Relaxed structures from a DFT study of interstitial C near the interface of SiO2 on the polar faces of 4H-SiC

They can include metastable forms and reference structures, such as a clean host or a free molecule. Learned potentials proposed many of the starting structures, and made any amorphous part.

A periodic cell (C92H8O63Si120, charge +2), relaxed in r2SCAN:
283
Lattice="11.0972 0 0 -0.4268 11.089 0 -0.8096 0.6209 25.9901" pbc="T T T"
C 4.061 4.614 0.486
C 4.926 1.615 0.621
C 3.17 7.603 0.601
C 10.847 0.089 0.735
C 7.959 1.018 0.708
C 1.883 2.361 0.733
C 0.969 5.28 0.702
C 6.159 6.84 0.671
C 8.276 9.002 0.676
C 2.313 10.537 0.728
C 10.01 3.029 0.761
C 7.032 3.868 0.751
C 9.181 6.044 0.792
C 0.178 8.265 0.775
C 5.302 9.793 0.754
Si 2.752 5.832 1.135
Si 3.623 2.879 1.199
Si 7.033 10.297 1.23
Si 1.454 0.638 1.341
Si 6.593 2.153 1.309
Si 5.738 5.109 1.26
Si 7.852 7.298 1.322
Si 4.878 8.06 1.294
Si 1.89 8.794 1.302
Si 9.98 9.476 1.344
Si 4.03 11.02 1.322
Si 0.601 3.558 1.35
Si 8.736 4.295 1.36
Si -0.228 6.563 1.406
Si 9.632 1.341 1.462
C 3.617 2.877 3.137
C 2.748 5.821 3.102
C 1.463 0.646 3.231
C 6.594 2.129 3.208
C 0.615 3.587 3.24
C 8.734 4.335 3.242
C 5.73 5.089 3.171
C 7.874 7.297 3.215
C 4.88 8.043 3.185
C 1.897 8.78 3.199
C 9.998 9.499 3.236
C 7.035 10.287 3.162
C 4.032 11.009 3.21
C 9.601 1.365 3.306
C -0.225 6.549 3.268
Si 6.173 0.404 3.811
Si 3.178 1.156 3.808
Si 5.309 3.366 3.8
Si 2.336 4.105 3.783
Si 7.437 5.573 3.827
Si 4.447 6.315 3.788
Si 1.493 7.048 3.817
Si 6.59 8.549 3.802
Si 3.601 9.27 3.807
Si 0.616 10.004 3.844
Si 0.208 1.874 3.889
Si 8.3 2.611 3.852
Si 10.443 4.822 3.864
Si 9.58 7.783 3.86
Si 8.725 10.729 3.866
C 6.169 0.392 5.716
C 3.18 1.147 5.723
C 8.303 2.614 5.747
C 5.313 3.359 5.718
C 2.336 4.106 5.712
C 7.441 5.576 5.734
C 4.453 6.313 5.708
C 1.488 7.046 5.726
C 6.588 8.546 5.718
C 3.598 9.251 5.701
C 0.199 1.878 5.779
C 10.441 4.828 5.757
C 9.583 7.789 5.755
C 0.621 10.01 5.755
C 8.723 10.737 5.761
Si 6.596 2.118 6.31
Si 3.604 2.875 6.321
Si 5.73 5.089 6.336
Si -0.22 6.558 6.347
Si 7.864 7.31 6.34
Si 4.883 8.036 6.331
Si 1.901 8.768 6.348
Si 4.025 10.963 6.278
Si 1.478 0.651 6.371
Si 9.579 1.376 6.364
Si 0.636 3.609 6.36
Si 8.728 4.344 6.351
Si 2.76 5.823 6.353
Si 10.009 9.514 6.374
Si 7.016 10.259 6.364
C 6.591 2.108 8.228
C 8.729 4.341 8.246
C 5.728 5.09 8.245
C -0.216 6.567 8.237
C 7.862 7.322 8.232
C 4.885 8.033 8.244
C 4.016 10.928 8.159
C 1.481 0.662 8.286
C 9.575 1.382 8.257
C 3.614 2.864 8.259
C 0.649 3.614 8.258
C 2.759 5.818 8.27
C 1.9 8.769 8.255
C 10.011 9.528 8.273
C 7.014 10.272 8.28
Si 4.873 1.553 8.613
Si 10.042 3.098 8.844
Si 6.996 3.847 8.825
Si 9.161 6.106 8.816
Si 7.877 0.909 8.908
Si 1.915 2.393 8.919
Si 4.035 4.596 8.904
Si 1.05 5.338 8.9
Si 6.168 6.816 8.874
Si 3.185 7.548 8.894
Si 0.191 8.287 8.882
Si 8.299 9.038 8.893
Si 5.312 9.745 8.868
Si 2.318 10.491 8.858
Si -0.664 11.257 8.898
C 4.823 1.258 10.481
C 10.057 3.102 10.72
C 7.006 3.887 10.699
C 9.166 6.138 10.677
C 4.031 4.67 10.839
C 1.047 5.355 10.825
C 6.175 6.831 10.785
C 3.189 7.585 10.816
C 0.185 8.302 10.784
C 8.297 9.062 10.798
C 5.329 9.747 10.803
C 2.306 10.514 10.774
C -0.654 11.284 10.802
C 7.875 0.947 10.855
C 1.933 2.432 10.86
Si 8.773 4.388 11.125
C 4.996 2.178 11.329
Si 1.477 0.69 11.427
Si 5.777 5.122 11.421
Si -0.258 6.576 11.408
Si 7.887 7.316 11.398
Si 1.872 8.783 11.424
Si 10.014 9.554 11.406
Si 9.62 1.432 11.478
Si 0.591 3.645 11.478
Si 2.735 5.895 11.476
Si 4.906 8.028 11.472
Si 7.028 10.285 11.462
Si 3.972 10.762 11.517
Si 6.875 2.305 11.648
Si 3.438 3.145 11.71
C 8.742 4.342 12.856
C 1.485 0.692 13.277
C 5.816 5.093 13.299
C -0.284 6.557 13.309
C 7.902 7.284 13.292
C 1.878 8.82 13.297
C 10.018 9.574 13.275
C 7.025 10.288 13.344
C 0.562 3.648 13.432
C 2.772 5.884 13.389
C 4.919 8.066 13.412
C 4.028 11.005 13.386
C 9.602 1.465 13.464
C 6.673 2.203 13.518
C 3.549 2.981 13.601
Si 7.646 5.46 13.828
Si 10.206 4.827 13.877
Si 1.412 7.105 13.926
Si 9.594 7.835 13.87
Si 0.613 10.062 13.909
Si 6.187 0.422 14.009
Si 3.152 1.156 14
Si 0.242 1.891 14.024
Si 8.415 2.91 13.987
Si 4.547 6.318 13.959
Si 6.665 8.532 13.986
Si 8.738 10.785 13.962
Si 5.362 3.454 14.06
Si 2.198 4.254 14.14
Si 3.552 9.214 14.064
C 8.754 4.463 15.191
H 1.249 7.197 15.37
O 9.532 7.96 15.496
O 0.654 10.228 15.549
O 6.003 0.409 15.606
O 2.974 0.985 15.617
O 4.782 6.194 15.579
O 6.983 8.568 15.61
O 8.726 10.524 15.585
O 0.467 1.689 15.671
O 5.54 3.679 15.67
O 1.891 4.555 15.723
O 3.318 8.952 15.664
Si 8.478 9.014 16.168
Si 1.533 0.548 16.262
H 8.745 4.519 16.276
Si 5.164 4.969 16.592
O 2.41 6.789 17.126
Si 3.075 8.272 17.15
Si 6.216 0.738 17.175
H 10.44 1.851 17.166
Si 2.35 5.177 17.168
O 7.456 1.766 17.285
O 3.833 4.595 17.416
O 6.236 5.354 17.719
O 8.738 8.958 17.728
O 4.886 1.454 17.768
O 4.548 8.18 17.784
O 1.637 0.441 17.855
O 6.088 10.395 17.876
O 10.01 1.548 17.974
O 2.102 9.156 18.079
Si 8.586 2.157 18.387
O 1.469 4.607 18.387
O 8.68 3.782 18.499
O 8.927 6.478 18.697
Si 5.57 9.067 18.661
Si 8.376 7.981 18.969
Si 1.462 10.35 18.977
O 6.764 8.067 19.08
Si 4.551 2.221 19.167
O 2.989 2.614 19.268
Si 5.875 5.056 19.321
O 5.488 3.493 19.406
Si 8.696 5.073 19.49
O 0.04 10.016 19.644
Si 1.876 3.695 19.69
O 8.125 1.447 19.765
H 4.818 5.929 19.82
O 4.806 9.565 19.974
O 0.531 2.968 20.221
O 7.236 5.229 20.176
O 2.475 10.695 20.207
O 4.953 1.172 20.317
O 9.042 8.577 20.296
O 9.819 4.857 20.618
Si 4.035 10.774 20.694
Si 10.079 9.695 20.826
O 2.437 4.636 20.909
Si 8.647 1.165 21.269
Si -0.524 3.592 21.3
O 9.238 10.992 21.3
O 9.492 2.48 21.714
O 1.043 6.697 21.743
O -0.23 9.035 22.076
O 7.337 0.921 22.204
Si 1.636 5.249 22.187
O 4.51 10.653 22.235
O 0.391 4.221 22.505
Si 0.184 7.636 22.745
Si 5.619 11.511 23.068
O 9.954 6.793 23.185
O 2.513 5.523 23.519
O 5.224 1.562 23.83
O 1.128 7.907 24.041
O 8.826 4.446 24.079
O 4.084 3.686 24.195
O 3.936 8.157 24.244
O 6.679 8.225 24.249
O 2.613 1.565 24.341
O 9.769 2.015 24.293
O 5.083 5.964 24.292
O 2.395 10.097 24.311
O 8.708 10.353 24.307
O 6.159 10.637 24.304
O -0.003 11.212 24.305
Si 9.584 5.864 24.446
Si 3.675 5.164 24.587
Si 4.063 2.192 24.724
Si 2.441 8.54 24.737
Si 5.324 7.491 24.788
Si 7.318 9.646 24.808
Si 1.497 11.296 24.869
Si 9.63 11.605 24.854
Si 8.798 3.104 25.016
O 7.449 2.118 25.303
O -0.101 5.643 25.265
O 8.544 6.748 25.336
H 0.991 2.996 25.627
H 6.256 4.481 25.646
H -0.657 8.836 25.669
H 4.459 10.423 25.651

A periodic cell (C92H8O63Si120, charge +1, net moment 1 μB), relaxed in r2SCAN:
283
Lattice="11.0972 0 0 -0.4268 11.089 0 -0.8096 0.6209 25.9901" pbc="T T T"
C 4.065 4.614 0.49
C 4.93 1.617 0.627
C 3.175 7.601 0.599
C 10.852 0.09 0.741
C 7.965 1.02 0.709
C 1.888 2.363 0.742
C 0.974 5.281 0.709
C 6.168 6.837 0.668
C 8.281 9.001 0.673
C 2.317 10.539 0.732
C 10.017 3.031 0.767
C 7.039 3.87 0.751
C 9.186 6.043 0.797
C 0.178 8.263 0.767
C 5.306 9.794 0.755
Si 2.756 5.832 1.146
Si 3.627 2.88 1.212
Si 7.041 10.297 1.229
Si 6.599 2.158 1.311
Si 5.744 5.107 1.267
Si 7.858 7.298 1.326
Si 4.887 8.056 1.288
Si 1.889 8.792 1.295
Si 9.984 9.476 1.346
Si 4.034 11.022 1.328
Si 1.459 0.641 1.351
Si 0.607 3.56 1.364
Si 8.741 4.295 1.37
Si -0.224 6.563 1.413
Si 9.635 1.345 1.471
C 2.751 5.82 3.111
C 1.467 0.65 3.24
C 6.598 2.137 3.203
C 3.62 2.878 3.15
C 0.621 3.592 3.249
C 8.737 4.335 3.25
C 5.734 5.085 3.176
C 7.879 7.297 3.215
C 4.892 8.034 3.171
C 1.891 8.776 3.183
C 10.004 9.499 3.235
C 7.048 10.286 3.155
C 4.038 11.007 3.22
C 9.602 1.371 3.312
C -0.222 6.551 3.272
Si 6.198 0.412 3.794
Si 3.178 1.161 3.824
Si 5.312 3.363 3.822
Si 2.341 4.106 3.809
Si 7.44 5.573 3.837
Si 4.453 6.31 3.795
Si 1.495 7.049 3.827
Si 6.597 8.549 3.804
Si 3.599 9.243 3.773
Si 0.621 10.006 3.848
Si 0.208 1.881 3.902
Si 8.297 2.614 3.874
Si 10.445 4.825 3.876
Si 9.584 7.785 3.868
Si 8.737 10.732 3.87
C 3.596 9.201 5.645
C 6.212 0.397 5.689
C 5.312 3.356 5.736
C 2.346 4.103 5.734
C 7.442 5.579 5.737
C 4.46 6.308 5.709
C 1.49 7.057 5.735
C 6.597 8.548 5.717
C 3.192 1.134 5.757
C 0.198 1.889 5.784
C 8.284 2.615 5.767
C 10.44 4.836 5.762
C 9.588 7.795 5.758
C 0.627 10.016 5.754
C 8.743 10.743 5.758
Si 4.065 10.914 6.1
Si 4.897 8.023 6.332
Si 1.465 0.654 6.393
Si 9.572 1.388 6.379
Si 6.569 2.116 6.376
Si 3.621 2.873 6.39
Si 0.637 3.621 6.378
Si 8.725 4.347 6.366
Si 5.734 5.087 6.352
Si 2.764 5.833 6.372
Si -0.218 6.565 6.362
Si 7.872 7.31 6.352
Si 1.906 8.785 6.359
Si 10.02 9.518 6.385
Si 7.049 10.256 6.368
C 4.399 10.662 7.884
C 8.727 4.358 8.249
C 5.728 5.093 8.246
C -0.21 6.589 8.244
C 7.875 7.324 8.236
C 4.912 8.008 8.247
C 1.366 0.721 8.289
C 9.535 1.412 8.258
C 6.545 2.112 8.285
C 3.583 2.948 8.305
C 0.63 3.649 8.263
C 2.752 5.881 8.279
C 1.921 8.838 8.272
C 10.041 9.536 8.278
C 7.127 10.264 8.275
C 4.09 0.309 8.687
Si 9.169 6.112 8.834
Si 7.862 0.924 8.941
Si 1.878 2.434 8.948
Si 10.029 3.118 8.862
Si 7.002 3.858 8.853
Si 4.017 4.665 8.934
Si 1.05 5.364 8.919
Si 6.189 6.794 8.894
Si 3.196 7.598 8.929
Si 0.206 8.3 8.904
Si 8.359 9.025 8.911
Si 5.523 9.639 8.918
Si 10.363 11.289 8.919
Si 2.075 10.559 9.009
Si 4.881 1.887 9.135
C 10.046 3.111 10.727
C 6.986 3.868 10.709
C 9.163 6.132 10.685
C 4.03 4.644 10.846
C 1.049 5.363 10.832
C 6.167 6.845 10.792
C 3.189 7.598 10.835
C 0.193 8.311 10.799
C 8.301 9.056 10.807
C 5.316 9.808 10.797
C -0.688 11.295 10.815
C 7.866 0.945 10.853
C 1.904 2.432 10.858
C 2.28 10.541 10.863
C 4.889 1.739 10.997
Si 8.733 4.373 11.132
Si 5.768 5.113 11.418
Si -0.261 6.577 11.418
Si 7.884 7.312 11.408
Si 10.012 9.559 11.421
Si 1.44 0.711 11.458
Si 9.578 1.448 11.486
Si 6.627 2.204 11.531
Si 0.595 3.646 11.484
Si 2.756 5.874 11.481
Si 4.9 8.078 11.477
Si 1.882 8.805 11.463
Si 7.028 10.298 11.462
Si 4.015 11.032 11.481
Si 3.58 2.957 11.577
C 8.734 4.355 12.856
C 1.465 0.702 13.303
C 5.811 5.1 13.296
C -0.29 6.556 13.318
C 7.897 7.289 13.301
C 1.869 8.814 13.327
C 10.013 9.578 13.288
C 7.016 10.296 13.344
C 6.629 2.201 13.446
C 0.558 3.65 13.435
C 2.775 5.884 13.386
C 4.916 8.077 13.415
C 4.016 10.998 13.404
C 9.581 1.474 13.463
C 3.569 2.954 13.518
Si 7.634 5.459 13.829
Si 8.36 2.905 13.936
Si 10.191 4.819 13.882
Si 4.548 6.321 13.95
Si 1.411 7.093 13.934
Si 9.59 7.835 13.874
Si 0.609 10.066 13.923
Si 6.165 0.442 13.994
Si 3.158 1.165 13.993
Si 0.22 1.901 14.033
Si 5.346 3.439 14.012
Si 6.659 8.543 13.985
Si 8.725 10.796 13.959
Si 2.233 4.225 14.087
Si 3.553 9.235 14.056
C 8.723 4.441 15.184
H 1.24 7.165 15.379
O 9.53 7.965 15.503
O 6.033 0.422 15.604
O 2.96 1.027 15.62
O 5.512 3.66 15.637
O 4.787 6.194 15.576
O 6.98 8.578 15.615
O 0.656 10.235 15.566
O 8.723 10.535 15.587
O 0.436 1.691 15.688
O 1.964 4.515 15.694
O 3.327 8.958 15.668
Si 8.476 9.024 16.162
Si 1.528 0.565 16.259
H 8.706 4.489 16.269
Si 5.176 4.952 16.561
H 10.411 1.792 17.135
Si 2.379 5.16 17.135
O 2.425 6.775 17.118
Si 3.078 8.265 17.136
Si 6.216 0.746 17.167
O 7.444 1.785 17.308
O 3.863 4.598 17.432
O 6.262 5.322 17.689
O 8.741 8.97 17.726
O 4.881 1.451 17.767
O 4.544 8.182 17.795
O 1.645 0.441 17.856
O 6.087 10.405 17.881
O 10.004 1.536 17.974
O 2.098 9.138 18.08
Si 8.59 2.16 18.391
O 1.484 4.597 18.355
O 8.704 3.783 18.516
O 8.94 6.487 18.703
Si 5.573 9.071 18.655
Si 8.381 7.99 18.96
Si 1.471 10.344 18.964
O 6.769 8.069 19.073
Si 4.554 2.222 19.161
O 2.991 2.611 19.278
Si 5.88 5.052 19.286
O 5.491 3.491 19.412
Si 8.698 5.082 19.49
O 0.052 10.019 19.649
Si 1.878 3.703 19.668
O 8.133 1.456 19.777
H 4.825 5.935 19.774
O 4.829 9.565 19.984
O 0.527 2.989 20.208
O 7.23 5.236 20.16
O 2.487 10.686 20.198
O 4.958 1.175 20.316
O 9.042 8.586 20.293
O 9.808 4.872 20.637
Si 4.044 10.775 20.686
Si 10.083 9.699 20.821
O 2.435 4.647 20.892
Si 8.657 1.171 21.274
Si -0.522 3.603 21.295
O 9.246 10.995 21.308
O 9.506 2.483 21.724
O 1.047 6.702 21.742
O -0.233 9.036 22.078
O 7.347 0.928 22.214
Si 1.642 5.252 22.175
O 4.513 10.663 22.234
O 0.4 4.224 22.501
Si 0.188 7.639 22.744
Si 5.624 11.514 23.067
O 9.96 6.795 23.191
O 2.521 5.522 23.51
O 5.231 1.562 23.841
O 1.135 7.909 24.037
O 8.836 4.446 24.083
O 4.086 3.685 24.2
O 3.943 8.159 24.246
O 6.685 8.225 24.247
O 2.618 1.565 24.345
O 9.781 2.019 24.302
O 5.085 5.963 24.29
O 2.4 10.098 24.317
O 8.711 10.359 24.31
O 6.162 10.634 24.301
O 0.001 11.21 24.312
Si 9.592 5.865 24.451
Si 3.676 5.164 24.588
Si 4.067 2.192 24.731
Si 2.447 8.539 24.737
Si 5.331 7.489 24.787
Si 7.322 9.647 24.807
Si 1.502 11.297 24.875
Si 9.636 11.608 24.861
Si 8.808 3.107 25.023
O 7.459 2.12 25.305
O -0.093 5.647 25.271
O 8.546 6.743 25.34
H 0.997 3 25.636
H 6.266 4.488 25.646
H -0.667 8.829 25.662
H 4.461 10.431 25.653

A periodic cell (C92H8O63Si120, net moment 2 μB), relaxed in r2SCAN:
283
Lattice="11.0972 0 0 -0.4268 11.089 0 -0.8096 0.6209 25.9901" pbc="T T T"
C 4.067 4.653 0.462
C 4.93 1.648 0.595
C 3.174 7.632 0.593
C 10.839 0.111 0.714
C 7.962 1.046 0.689
C 1.882 2.392 0.709
C 7.042 3.908 0.73
C 0.975 5.308 0.707
C 6.169 6.868 0.659
C 8.287 9.02 0.657
C 5.306 9.819 0.732
C 2.314 10.565 0.705
C 10.015 3.056 0.759
C 9.189 6.07 0.794
C 0.181 8.289 0.766
Si 2.757 5.864 1.142
Si 3.625 2.92 1.173
Si 7.044 10.318 1.207
Si 1.444 0.665 1.313
Si 6.6 2.194 1.282
Si 5.743 5.14 1.26
Si 7.859 7.324 1.325
Si 4.886 8.088 1.286
Si 1.891 8.823 1.294
Si 9.984 9.501 1.343
Si 4.034 11.05 1.299
Si 0.607 3.584 1.358
Si 8.742 4.323 1.367
Si -0.221 6.59 1.416
Si 9.63 1.367 1.462
C 3.621 2.933 3.087
C 2.753 5.857 3.104
C 7.054 10.305 3.118
C 1.443 0.672 3.183
C 6.603 2.18 3.162
C 0.621 3.615 3.24
C 8.74 4.365 3.242
C 5.732 5.121 3.168
C 7.879 7.325 3.212
C 4.889 8.071 3.167
C 1.897 8.81 3.181
C 10.003 9.525 3.231
C 4.036 11.05 3.181
C 9.599 1.393 3.302
C -0.218 6.578 3.272
Si 6.22 0.45 3.738
Si 3.146 1.225 3.724
Si 5.31 3.392 3.8
Si 2.342 4.14 3.797
Si 7.441 5.601 3.837
Si 4.453 6.349 3.803
Si 1.499 7.084 3.833
Si 6.595 8.579 3.802
Si 3.603 9.289 3.78
Si 0.621 10.036 3.842
Si 0.208 1.899 3.895
Si 8.299 2.642 3.864
Si 10.449 4.85 3.877
Si 9.584 7.81 3.872
Si 8.728 10.754 3.871
C 6.243 0.441 5.588
C 3.124 1.241 5.572
C 5.312 3.381 5.717
C 2.347 4.141 5.72
C 7.443 5.6 5.734
C 4.459 6.358 5.719
C 1.499 7.093 5.739
C 6.592 8.572 5.713
C 3.607 9.294 5.666
C 0.626 10.04 5.75
C 0.202 1.896 5.781
C 8.298 2.639 5.753
C 10.448 4.855 5.76
C 9.587 7.813 5.759
C 8.722 10.755 5.764
Si 4.042 11.089 5.931
Si 1.504 0.672 6.376
Si 9.577 1.397 6.377
Si 6.582 2.13 6.351
Si 3.611 2.888 6.356
Si 0.645 3.63 6.374
Si 8.73 4.364 6.365
Si 5.729 5.113 6.351
Si 2.765 5.858 6.377
Si -0.211 6.585 6.366
Si 7.865 7.333 6.356
Si 4.889 8.092 6.359
Si 1.918 8.826 6.377
Si 10.014 9.538 6.389
Si 6.999 10.286 6.369
C 4.481 0.333 7.607
C 8.732 4.357 8.247
C 5.726 5.102 8.243
C -0.212 6.58 8.248
C 7.861 7.333 8.24
C 1.508 0.662 8.299
C 9.576 1.388 8.258
C 6.591 2.119 8.261
C 3.603 2.894 8.29
C 0.646 3.623 8.261
C 2.758 5.852 8.284
C 4.889 8.063 8.277
C 1.911 8.804 8.289
C 10.015 9.538 8.283
C 6.994 10.28 8.292
Si 6.998 3.853 8.845
Si 9.162 6.112 8.834
Si 7.871 0.912 8.935
Si 1.913 2.398 8.945
Si 10.039 3.104 8.857
Si 4.026 4.615 8.927
Si 1.054 5.343 8.917
Si 6.164 6.817 8.897
Si 3.189 7.571 8.941
Si 0.196 8.294 8.911
Si 8.299 9.049 8.909
C 4.023 10.895 8.852
Si -0.659 11.271 8.915
Si 4.894 1.703 8.998
Si 5.379 9.695 9.083
Si 2.249 10.481 9.075
C 10.048 3.09 10.724
C 6.983 3.839 10.702
C 9.158 6.112 10.687
C 4.033 4.608 10.843
C 1.049 5.337 10.834
C 6.164 6.815 10.805
C 0.189 8.284 10.81
C 8.3 9.041 10.814
C -0.674 11.273 10.817
C 7.87 0.912 10.855
C 4.881 1.674 10.947
C 1.906 2.399 10.861
C 3.191 7.57 10.859
C 2.267 10.499 10.937
C 5.345 9.734 10.958
Si 8.729 4.348 11.123
Si 5.769 5.08 11.414
Si -0.263 6.552 11.417
Si 7.88 7.293 11.41
Si 10.015 9.539 11.421
Si 1.447 0.676 11.479
Si 9.581 1.422 11.477
Si 6.609 2.163 11.497
Si 3.594 2.906 11.547
Si 0.6 3.616 11.479
Si 2.76 5.84 11.482
Si 4.905 8.028 11.538
Si 1.876 8.774 11.494
Si 7.04 10.268 11.509
Si 4.016 10.987 11.529
C 8.733 4.33 12.85
C 1.463 0.68 13.329
C 5.81 5.069 13.301
C -0.291 6.527 13.322
C 7.897 7.266 13.312
C 10.016 9.555 13.296
C 6.623 2.169 13.43
C 0.559 3.623 13.439
C 2.777 5.848 13.392
C 1.866 8.773 13.363
C 7.032 10.275 13.389
C 9.583 1.45 13.465
C 3.575 2.918 13.508
C 4.915 8.032 13.472
C 4.015 10.971 13.453
Si 7.633 5.431 13.827
Si 8.354 2.875 13.92
Si 10.189 4.79 13.878
Si 1.41 7.05 13.948
Si 9.594 7.81 13.878
Si 0.612 10.039 13.938
Si 6.168 0.418 14.01
Si 3.159 1.142 14.011
Si 0.218 1.877 14.042
Si 5.346 3.402 14.002
Si 4.547 6.28 13.971
Si 6.663 8.517 14.013
Si 8.735 10.776 13.978
Si 2.241 4.187 14.078
Si 3.551 9.203 14.085
C 8.719 4.408 15.177
H 1.238 7.091 15.396
O 9.545 7.942 15.511
O 6.048 0.417 15.625
O 2.953 1.029 15.643
O 5.512 3.607 15.636
O 4.778 6.137 15.6
O 6.999 8.555 15.645
O 0.66 10.215 15.585
O 8.752 10.517 15.61
O 0.423 1.67 15.707
O 1.987 4.473 15.695
O 3.319 8.936 15.702
Si 8.499 9.005 16.172
Si 1.526 0.55 16.268
H 8.701 4.453 16.263
Si 5.178 4.89 16.567
H 10.41 1.757 17.126
Si 2.392 5.117 17.134
O 2.442 6.734 17.144
Si 6.221 0.743 17.181
Si 3.077 8.231 17.157
O 7.45 1.782 17.322
O 3.87 4.544 17.453
O 6.267 5.264 17.696
O 8.764 8.96 17.74
O 4.89 1.457 17.782
O 4.546 8.164 17.817
O 6.08 10.404 17.908
O 1.228 11.505 17.867
O 10.015 1.53 17.981
O 2.092 9.095 18.109
O 1.482 4.557 18.348
Si 8.602 2.156 18.394
O 8.719 3.777 18.525
O 8.947 6.482 18.715
Si 5.576 9.059 18.667
Si 8.389 7.985 18.969
Si 1.474 10.319 18.972
O 6.778 8.061 19.077
Si 4.554 2.208 19.183
O 2.989 2.586 19.31
Si 5.882 5.031 19.295
O 5.482 3.478 19.466
Si 8.703 5.076 19.496
Si 1.875 3.686 19.672
O 0.049 10.01 19.655
O 8.139 1.457 19.78
H 4.836 5.932 19.768
O 4.835 9.538 20.006
O 0.526 2.978 20.223
O 7.235 5.225 20.165
O 2.489 10.659 20.21
O 4.961 1.148 20.325
O 9.041 8.582 20.309
O 9.813 4.872 20.645
Si 4.046 10.75 20.7
Si 10.082 9.7 20.828
O 2.427 4.653 20.881
Si 8.659 1.173 21.277
Si -0.52 3.603 21.306
O 9.248 10.999 21.308
O 9.503 2.487 21.728
O 1.037 6.711 21.731
O -0.228 9.05 22.086
O 7.345 0.928 22.207
Si 1.641 5.264 22.166
O 4.516 10.65 22.247
O 0.405 4.231 22.504
Si 0.19 7.649 22.744
Si 5.621 11.525 23.066
O 9.958 6.812 23.185
O 2.528 5.549 23.489
O 5.225 1.589 23.808
O 1.141 7.913 24.033
O 8.836 4.472 24.074
O 4.083 3.714 24.174
O 3.94 8.183 24.238
O 6.681 8.253 24.226
O 2.619 1.583 24.314
O 9.78 2.047 24.289
O 5.091 5.994 24.268
O 2.385 10.114 24.289
O 8.708 10.381 24.282
O 6.164 10.665 24.309
O -0.005 11.24 24.288
Si 9.588 5.889 24.452
Si 3.682 5.196 24.571
Si 4.064 2.219 24.706
Si 2.445 8.562 24.734
Si 5.331 7.516 24.779
Si 7.326 9.668 24.798
Si 9.628 11.63 24.843
Si 1.496 11.32 24.853
Si 8.808 3.132 25.017
O 7.457 2.149 25.284
O -0.096 5.677 25.267
O 8.542 6.771 25.335
H 0.977 3.039 25.605
H 6.276 4.546 25.626
H 4.46 10.442 25.63
H -0.662 8.855 25.662
